Relaxed structures from a DFT study of P on Mo's site at the 1/2⟨111⟩ 71° mixed dislocation in Mo (Im-3m)

They can include metastable forms and reference structures, such as a clean host or a free molecule. Learned potentials proposed many of the starting structures, and made any amorphous part.

The defect in the dipole's cell (Mo608P), relaxed in PBEsol with the first 426 atoms held:
609
Lattice="37.2058 0 -0.4518 1.2365 31.0146 0.4354 0 0 8.1315" pbc="T T T"
Mo 36.503 13.11 -0.17
Mo 32.739 15.192 -0.154
Mo 25.064 1.937 -0.149
Mo 32.927 1.933 -0.083
Mo 28.993 4.07 -0.117
Mo 36.82 4.25 -0.085
Mo 21.181 4.267 -0.144
Mo 25.13 6.333 -0.12
Mo 32.86 6.316 -0.112
Mo 17.371 6.608 -0.111
Mo 28.992 8.49 -0.117
Mo 36.648 8.634 -0.127
Mo 21.357 8.67 -0.1
Mo 32.789 10.741 -0.128
Mo 25.204 10.775 -0.101
Mo 28.992 12.929 -0.115
Mo 21.506 13.174 -0.055
Mo 25.257 15.262 -0.067
Mo 13.905 9.036 0.001
Mo 17.725 11.089 -0.047
Mo 21.602 17.72 0.013
Mo 25.364 19.785 -0.009
Mo 10.41 11.468 0.111
Mo 25.914 24.302 0.098
Mo 22.092 26.64 0.133
Mo 6.924 9.01 0.228
Mo 2.95 15.581 0.2
Mo 26.207 28.594 0.22
Mo 22.271 30.952 0.219
Mo 3.434 6.584 0.337
Mo 3.089 11.046 0.273
Mo 30.236 26.26 0.323
Mo 30.23 30.675 0.32
Mo 3.693 2.279 0.429
Mo 7.634 4.643 0.438
Mo 34.261 28.602 0.422
Mo 38.205 30.953 0.424
Mo 34.562 24.32 0.545
Mo 11.747 2.535 0.604
Mo 19.779 2.158 0.719
Mo 15.888 4.507 0.737
Mo 11.963 6.821 0.708
Mo 35.222 15.301 0.719
Mo 35.098 19.82 0.652
Mo 31.366 21.813 0.748
Mo 27.685 1.873 0.775
Mo 35.569 2.031 0.842
Mo 31.592 4.093 0.797
Mo 23.794 4.17 0.767
Mo 27.705 6.286 0.785
Mo 35.445 6.386 0.794
Mo 19.969 6.503 0.786
Mo 31.546 8.502 0.784
Mo 23.896 8.584 0.795
Mo 16.336 8.886 0.841
Mo 27.727 10.72 0.792
Mo 35.31 10.815 0.764
Mo 20.198 10.967 0.831
Mo 31.505 12.939 0.774
Mo 23.987 13.062 0.827
Mo 27.742 15.172 0.808
Mo 31.481 17.376 0.753
Mo 27.792 19.628 0.838
Mo 20.321 15.509 0.894
Mo 24.059 17.587 0.887
Mo 24.305 22.133 0.948
Mo 9.275 9.206 1.041
Mo 12.848 11.391 0.952
Mo 1.182 26.657 0.961
Mo 5.542 11.198 1.137
Mo 1.664 17.777 1.082
Mo 28.678 24.198 1.081
Mo 24.753 26.512 1.052
Mo 20.862 28.861 1.069
Mo 24.936 30.825 1.146
Mo 6.079 6.699 1.244
Mo 1.978 8.735 1.219
Mo 1.771 13.242 1.159
Mo 28.894 28.484 1.185
Mo 2.253 4.361 1.279
Mo 32.871 30.719 1.268
Mo 2.436 0.066 1.365
Mo 6.379 2.417 1.367
Mo 33.007 26.376 1.351
Mo 36.948 28.74 1.36
Mo 10.405 4.759 1.465
Mo 37.551 19.973 1.516
Mo 37.207 24.435 1.452
Mo 18.37 0.067 1.57
Mo 22.428 2.039 1.639
Mo 14.434 2.425 1.569
Mo 37.691 15.438 1.589
Mo 33.953 17.482 1.607
Mo 33.717 22.009 1.561
Mo 30.302 1.872 1.702
Mo 26.396 4.1 1.68
Mo 34.199 4.157 1.712
Mo 18.549 4.379 1.656
Mo 30.28 6.28 1.691
Mo 22.553 6.41 1.687
Mo 14.726 6.717 1.691
Mo 26.442 8.519 1.693
Mo 34.1 8.553 1.686
Mo 18.83 8.77 1.719
Mo 30.258 10.707 1.687
Mo 22.694 10.862 1.719
Mo 26.483 12.975 1.71
Mo 34.012 13.005 1.66
Mo 30.241 15.144 1.683
Mo 30.231 19.551 1.678
Mo 15.277 11.234 1.798
Mo 19.039 13.299 1.776
Mo 22.786 15.382 1.77
Mo 26.517 17.452 1.752
Mo 22.916 19.93 1.836
Mo 26.736 21.983 1.788
Mo 11.562 9.219 1.891
Mo 23.269 24.411 1.9
Mo 7.973 11.368 1.982
Mo 4.231 13.387 2.03
Mo 27.464 26.366 2.005
Mo 23.527 28.731 1.992
Mo 0.83 6.478 2.149
Mo 4.482 8.855 2.097
Mo 0.609 10.919 2.105
Mo 27.591 30.718 2.084
Mo 1.02 2.149 2.216
Mo 4.919 4.491 2.198
Mo 8.834 6.815 2.218
Mo 31.571 28.487 2.169
Mo 35.532 30.827 2.206
Mo 9.07 2.532 2.331
Mo 31.807 24.203 2.282
Mo 35.722 26.528 2.302
Mo 36.159 22.164 2.403
Mo 17.114 2.289 2.507
Mo 13.177 4.653 2.495
Mo 36.503 13.11 2.54
Mo 36.41 17.632 2.47
Mo 32.668 19.651 2.517
Mo 25.064 1.937 2.562
Mo 32.927 1.933 2.628
Mo 28.993 4.07 2.593
Mo 36.82 4.25 2.625
Mo 21.181 4.267 2.567
Mo 25.13 6.333 2.59
Mo 32.86 6.316 2.599
Mo 17.371 6.608 2.6
Mo 28.992 8.49 2.594
Mo 36.648 8.634 2.584
Mo 21.357 8.67 2.61
Mo 32.789 10.741 2.583
Mo 25.204 10.775 2.61
Mo 28.992 12.929 2.596
Mo 32.739 15.192 2.556
Mo 25.257 15.262 2.644
Mo 28.991 17.365 2.607
Mo 29.079 21.8 2.609
Mo 13.905 9.036 2.712
Mo 17.725 11.089 2.663
Mo 21.506 13.174 2.656
Mo 21.602 17.72 2.723
Mo 25.364 19.785 2.702
Mo 2.414 28.87 2.735
Mo 10.41 11.467 2.822
Mo 25.915 24.302 2.808
Mo 22.092 26.64 2.843
Mo 6.924 9.01 2.939
Mo 2.95 15.581 2.911
Mo 26.207 28.594 2.931
Mo 22.271 30.952 2.93
Mo 3.434 6.584 3.047
Mo 3.089 11.046 2.983
Mo 30.236 26.26 3.034
Mo 30.23 30.675 3.031
Mo 3.693 2.279 3.139
Mo 7.634 4.643 3.148
Mo 34.261 28.602 3.132
Mo 38.205 30.953 3.135
Mo 11.747 2.535 3.315
Mo 34.562 24.32 3.256
Mo 19.779 2.158 3.43
Mo 15.888 4.507 3.448
Mo 11.963 6.821 3.419
Mo 35.222 15.301 3.429
Mo 35.098 19.82 3.363
Mo 27.685 1.873 3.485
Mo 31.592 4.093 3.508
Mo 23.794 4.17 3.477
Mo 27.705 6.286 3.495
Mo 35.445 6.386 3.505
Mo 19.969 6.503 3.497
Mo 31.546 8.502 3.495
Mo 23.896 8.584 3.505
Mo 27.727 10.72 3.502
Mo 35.31 10.815 3.475
Mo 20.198 10.967 3.542
Mo 31.505 12.939 3.485
Mo 23.987 13.062 3.537
Mo 27.742 15.172 3.518
Mo 31.481 17.376 3.464
Mo 27.792 19.628 3.548
Mo 31.366 21.813 3.458
Mo 35.569 2.031 3.553
Mo 16.336 8.886 3.552
Mo 20.321 15.509 3.605
Mo 24.059 17.587 3.598
Mo 12.848 11.391 3.662
Mo 24.305 22.133 3.658
Mo 1.182 26.657 3.671
Mo 9.274 9.205 3.752
Mo 5.542 11.198 3.848
Mo 1.664 17.777 3.792
Mo 28.677 24.197 3.791
Mo 24.753 26.512 3.762
Mo 20.862 28.861 3.78
Mo 1.978 8.735 3.929
Mo 1.771 13.242 3.869
Mo 28.894 28.484 3.895
Mo 24.936 30.825 3.857
Mo 2.253 4.361 3.99
Mo 6.079 6.699 3.954
Mo 32.871 30.719 3.978
Mo 2.436 0.066 4.075
Mo 6.379 2.417 4.078
Mo 33.007 26.376 4.062
Mo 36.948 28.74 4.071
Mo 10.405 4.759 4.176
Mo 37.551 19.973 4.227
Mo 37.207 24.435 4.163
Mo 18.37 0.067 4.28
Mo 22.428 2.039 4.349
Mo 14.434 2.425 4.279
Mo 37.691 15.438 4.299
Mo 33.953 17.482 4.318
Mo 33.717 22.009 4.271
Mo 30.302 1.872 4.413
Mo 26.396 4.1 4.39
Mo 34.199 4.157 4.423
Mo 18.549 4.379 4.367
Mo 30.28 6.28 4.402
Mo 22.553 6.41 4.398
Mo 14.726 6.717 4.402
Mo 26.442 8.519 4.404
Mo 34.1 8.553 4.396
Mo 18.83 8.77 4.429
Mo 30.258 10.707 4.397
Mo 22.694 10.862 4.429
Mo 26.483 12.975 4.42
Mo 34.012 13.005 4.37
Mo 30.241 15.144 4.393
Mo 30.231 19.551 4.388
Mo 15.277 11.234 4.509
Mo 19.039 13.299 4.487
Mo 22.786 15.382 4.48
Mo 26.517 17.452 4.462
Mo 22.916 19.93 4.547
Mo 26.736 21.983 4.498
Mo 11.562 9.219 4.602
Mo 23.269 24.411 4.61
Mo 7.973 11.368 4.693
Mo 4.231 13.387 4.741
Mo 27.464 26.366 4.715
Mo 23.527 28.731 4.703
Mo 4.482 8.855 4.808
Mo 0.609 10.919 4.816
Mo 27.591 30.718 4.794
Mo 1.02 2.149 4.926
Mo 4.919 4.491 4.909
Mo 0.83 6.478 4.86
Mo 8.834 6.815 4.928
Mo 31.571 28.487 4.879
Mo 35.532 30.827 4.917
Mo 9.07 2.532 5.041
Mo 31.806 24.204 4.992
Mo 35.722 26.528 5.012
Mo 36.159 22.164 5.113
Mo 17.114 2.289 5.218
Mo 13.177 4.653 5.205
Mo 36.41 17.632 5.18
Mo 32.668 19.651 5.228
Mo 25.064 1.937 5.272
Mo 32.927 1.933 5.338
Mo 28.993 4.07 5.304
Mo 36.82 4.25 5.336
Mo 21.181 4.267 5.277
Mo 25.13 6.333 5.301
Mo 32.86 6.316 5.309
Mo 17.371 6.608 5.31
Mo 28.992 8.49 5.304
Mo 36.648 8.634 5.294
Mo 21.357 8.67 5.321
Mo 32.788 10.741 5.293
Mo 25.204 10.775 5.32
Mo 28.992 12.929 5.307
Mo 36.503 13.11 5.251
Mo 32.739 15.192 5.267
Mo 28.991 17.365 5.318
Mo 29.079 21.8 5.319
Mo 13.905 9.036 5.422
Mo 17.725 11.089 5.374
Mo 21.506 13.174 5.366
Mo 25.257 15.262 5.354
Mo 21.602 17.721 5.434
Mo 25.364 19.785 5.412
Mo 2.414 28.87 5.445
Mo 10.41 11.467 5.532
Mo 25.914 24.302 5.519
Mo 6.924 9.01 5.649
Mo 2.95 15.581 5.621
Mo 22.092 26.64 5.554
Mo 26.207 28.594 5.641
Mo 22.271 30.952 5.64
Mo 3.089 11.046 5.694
Mo 30.235 26.26 5.744
Mo 30.23 30.675 5.741
Mo 3.693 2.279 5.85
Mo 3.434 6.584 5.758
Mo 34.261 28.602 5.843
Mo 38.205 30.953 5.845
Mo 7.634 4.642 5.859
Mo 11.747 2.535 6.025
Mo 34.561 24.32 5.966
Mo 19.779 2.158 6.14
Mo 11.963 6.821 6.129
Mo 35.222 15.301 6.14
Mo 35.098 19.82 6.073
Mo 27.685 1.873 6.196
Mo 31.592 4.093 6.218
Mo 23.794 4.17 6.188
Mo 15.888 4.507 6.158
Mo 27.705 6.286 6.206
Mo 35.445 6.386 6.215
Mo 19.969 6.503 6.207
Mo 31.546 8.502 6.205
Mo 23.896 8.584 6.216
Mo 27.727 10.72 6.213
Mo 35.31 10.815 6.185
Mo 31.505 12.939 6.195
Mo 23.987 13.062 6.248
Mo 27.742 15.172 6.229
Mo 31.481 17.376 6.174
Mo 31.366 21.813 6.169
Mo 35.569 2.031 6.263
Mo 16.336 8.886 6.262
Mo 20.198 10.967 6.252
Mo 20.321 15.509 6.315
Mo 24.059 17.587 6.308
Mo 27.792 19.628 6.259
Mo 12.848 11.39 6.373
Mo 24.305 22.133 6.369
Mo 1.182 26.657 6.382
Mo 9.274 9.206 6.463
Mo 1.664 17.777 6.503
Mo 28.677 24.197 6.502
Mo 24.753 26.512 6.473
Mo 20.862 28.861 6.49
Mo 1.978 8.735 6.64
Mo 5.542 11.198 6.558
Mo 1.771 13.242 6.58
Mo 28.894 28.484 6.606
Mo 24.936 30.826 6.567
Mo 2.253 4.361 6.7
Mo 6.079 6.699 6.665
Mo 32.871 30.719 6.689
Mo 2.436 0.066 6.786
Mo 6.379 2.417 6.789
Mo 33.007 26.376 6.772
Mo 36.948 28.74 6.781
Mo 10.405 4.758 6.887
Mo 37.551 19.973 6.937
Mo 37.207 24.435 6.873
Mo 18.37 0.067 6.991
Mo 14.434 2.425 6.99
Mo 37.691 15.438 7.009
Mo 33.953 17.482 7.028
Mo 33.717 22.009 6.981
Mo 30.302 1.872 7.124
Mo 22.428 2.039 7.06
Mo 26.396 4.1 7.101
Mo 34.199 4.157 7.134
Mo 18.549 4.379 7.078
Mo 30.28 6.28 7.113
Mo 22.553 6.41 7.109
Mo 14.726 6.717 7.113
Mo 26.442 8.519 7.115
Mo 34.1 8.553 7.107
Mo 18.83 8.77 7.14
Mo 30.258 10.707 7.108
Mo 22.694 10.862 7.14
Mo 26.483 12.975 7.131
Mo 34.012 13.005 7.081
Mo 30.241 15.144 7.104
Mo 30.231 19.551 7.098
Mo 15.277 11.234 7.22
Mo 19.039 13.299 7.198
Mo 22.786 15.382 7.191
Mo 26.517 17.452 7.172
Mo 26.736 21.983 7.208
Mo 11.562 9.219 7.313
Mo 22.916 19.93 7.257
Mo 23.269 24.411 7.32
Mo 7.973 11.368 7.404
Mo 27.464 26.366 7.425
Mo 23.527 28.731 7.413
Mo 4.482 8.855 7.519
Mo 0.609 10.919 7.527
Mo 4.231 13.387 7.452
Mo 27.591 30.718 7.504
Mo 1.02 2.149 7.637
Mo 4.919 4.491 7.62
Mo 0.83 6.478 7.571
Mo 8.834 6.815 7.639
Mo 31.571 28.487 7.589
Mo 35.532 30.827 7.627
Mo 31.807 24.204 7.702
Mo 35.722 26.528 7.722
Mo 9.07 2.532 7.752
Mo 36.159 22.164 7.823
Mo 17.114 2.289 7.929
Mo 13.177 4.653 7.916
Mo 36.41 17.632 7.89
Mo 32.668 19.651 7.938
Mo 28.991 17.365 8.028
Mo 29.078 21.8 8.029
Mo 2.414 28.87 8.156
Mo 14.124 13.569 0.037
Mo 17.854 15.639 0.018
Mo 10.401 15.878 0.107
Mo 21.808 22.249 0.071
Mo 6.689 13.538 0.183
Mo 7.77 0.298 0.522
Mo 15.705 0.194 0.642
Mo 16.582 13.433 0.901
Mo 5.074 28.986 0.947
Mo 9.16 13.645 1.036
Mo 12.898 15.851 0.979
Mo 16.651 17.96 0.961
Mo 9.139 18.084 1.016
Mo 20.441 20.053 0.958
Mo 5.337 20.207 1.022
Mo 12.904 20.314 0.998
Mo 1.457 22.284 1.021
Mo 16.74 22.434 0.997
Mo 9.118 22.515 1.006
Mo 20.67 24.515 1.003
Mo 5.202 24.631 0.993
Mo 12.924 24.711 1.005
Mo 16.841 26.845 1.02
Mo 9.053 26.92 0.994
Mo 12.955 29.139 1.012
Mo 5.42 15.72 1.071
Mo 10.411 0.341 1.469
Mo 19.133 17.846 1.843
Mo 11.65 13.656 1.892
Mo 7.906 15.833 1.945
Mo 15.381 15.763 1.853
Mo 11.65 18.098 1.903
Mo 15.43 20.248 1.889
Mo 7.86 20.282 1.916
Mo 19.276 22.35 1.891
Mo 4.002 22.385 1.913
P 11.65 22.531 1.907
Mo 7.789 24.699 1.9
Mo 15.503 24.681 1.908
Mo 3.824 26.768 1.873
Mo 19.458 26.751 1.932
Mo 11.648 26.939 1.905
Mo 7.719 29.08 1.874
Mo 15.573 29.075 1.933
Mo 4.14 17.91 1.959
Mo 5.109 0.192 2.294
Mo 13.05 0.299 2.415
Mo 14.124 13.569 2.747
Mo 17.854 15.638 2.728
Mo 10.4 15.88 2.817
Mo 6.634 18.018 2.84
Mo 14.157 18.046 2.787
Mo 2.828 20.102 2.845
Mo 17.943 20.159 2.781
Mo 10.397 20.331 2.811
Mo 21.811 22.249 2.781
Mo 6.547 22.465 2.81
Mo 14.176 22.497 2.802
Mo 2.607 24.54 2.801
Mo 18.083 24.608 2.812
Mo 10.372 24.719 2.805
Mo 6.448 26.859 2.788
Mo 14.241 26.913 2.815
Mo 10.341 29.141 2.797
Mo 6.688 13.537 2.893
Mo 18.211 28.978 2.859
Mo 7.771 0.298 3.233
Mo 15.704 0.191 3.352
Mo 16.581 13.434 3.611
Mo 9.16 13.644 3.747
Mo 12.898 15.85 3.69
Mo 16.652 17.96 3.672
Mo 9.142 18.09 3.724
Mo 20.441 20.053 3.668
Mo 5.335 20.205 3.733
Mo 12.912 20.301 3.71
Mo 1.46 22.284 3.731
Mo 16.733 22.436 3.704
Mo 9.103 22.517 3.715
Mo 20.67 24.515 3.713
Mo 5.201 24.632 3.704
Mo 12.93 24.725 3.713
Mo 16.844 26.846 3.73
Mo 9.058 26.915 3.702
Mo 5.074 28.986 3.657
Mo 12.955 29.141 3.722
Mo 5.421 15.72 3.781
Mo 10.411 0.341 4.179
Mo 11.649 13.656 4.604
Mo 15.382 15.761 4.565
Mo 19.133 17.847 4.555
Mo 11.648 18.094 4.613
Mo 15.434 20.247 4.599
Mo 7.858 20.278 4.626
Mo 19.283 22.349 4.602
Mo 4 22.385 4.624
Mo 11.648 22.528 4.607
Mo 7.786 24.701 4.61
Mo 15.508 24.68 4.617
Mo 3.825 26.768 4.585
Mo 19.458 26.75 4.643
Mo 11.646 26.943 4.614
Mo 7.716 29.085 4.585
Mo 15.573 29.076 4.645
Mo 7.903 15.827 4.655
Mo 4.141 17.91 4.67
Mo 5.112 0.189 5.004
Mo 13.05 0.301 5.124
Mo 17.855 15.638 5.438
Mo 14.123 13.567 5.456
Mo 10.399 15.883 5.525
Mo 6.637 18.019 5.548
Mo 14.151 18.057 5.494
Mo 17.942 20.163 5.49
Mo 10.387 20.317 5.518
Mo 21.808 22.249 5.491
Mo 6.559 22.465 5.517
Mo 14.192 22.498 5.512
Mo 2.605 24.541 5.51
Mo 18.08 24.605 5.521
Mo 10.365 24.732 5.515
Mo 6.451 26.859 5.496
Mo 14.235 26.904 5.522
Mo 10.34 29.137 5.506
Mo 6.689 13.538 5.604
Mo 2.827 20.1 5.554
Mo 18.213 28.979 5.568
Mo 7.771 0.3 5.944
Mo 15.703 0.191 6.063
Mo 16.581 13.434 6.322
Mo 12.899 15.855 6.403
Mo 16.647 17.962 6.384
Mo 9.144 18.093 6.441
Mo 20.442 20.052 6.381
Mo 5.338 20.21 6.445
Mo 12.91 20.303 6.422
Mo 1.46 22.284 6.443
Mo 16.728 22.435 6.421
Mo 9.103 22.515 6.428
Mo 20.672 24.516 6.425
Mo 5.205 24.629 6.416
Mo 12.932 24.725 6.426
Mo 16.838 26.845 6.443
Mo 9.059 26.912 6.419
Mo 5.072 28.986 6.369
Mo 12.956 29.136 6.434
Mo 9.161 13.643 6.458
Mo 5.419 15.719 6.493
Mo 10.411 0.341 6.889
Mo 11.65 13.656 7.312
Mo 15.384 15.757 7.274
Mo 19.133 17.846 7.264
Mo 11.651 18.095 7.324
Mo 15.433 20.243 7.311
Mo 7.857 20.282 7.338
Mo 19.278 22.35 7.311
Mo 3.995 22.385 7.333
Mo 11.65 22.528 7.334
Mo 7.784 24.698 7.321
Mo 15.506 24.684 7.33
Mo 3.824 26.767 7.294
Mo 11.651 26.943 7.327
Mo 7.719 29.081 7.294
Mo 7.905 15.831 7.365
Mo 4.141 17.91 7.379
Mo 19.457 26.751 7.352
Mo 15.576 29.081 7.354
Mo 5.111 0.19 7.716
Mo 13.05 0.299 7.835
Mo 14.153 18.054 8.211
Mo 17.944 20.159 8.202
Mo 10.388 20.317 8.232
Mo 6.554 22.467 8.234
Mo 14.19 22.498 8.225
Mo 2.607 24.54 8.222
Mo 18.084 24.609 8.233
Mo 10.365 24.731 8.227
Mo 6.445 26.859 8.209
Mo 14.237 26.908 8.238
Mo 10.341 29.143 8.218
Mo 6.632 18.017 8.261
Mo 2.828 20.101 8.266
Mo 18.211 28.979 8.28
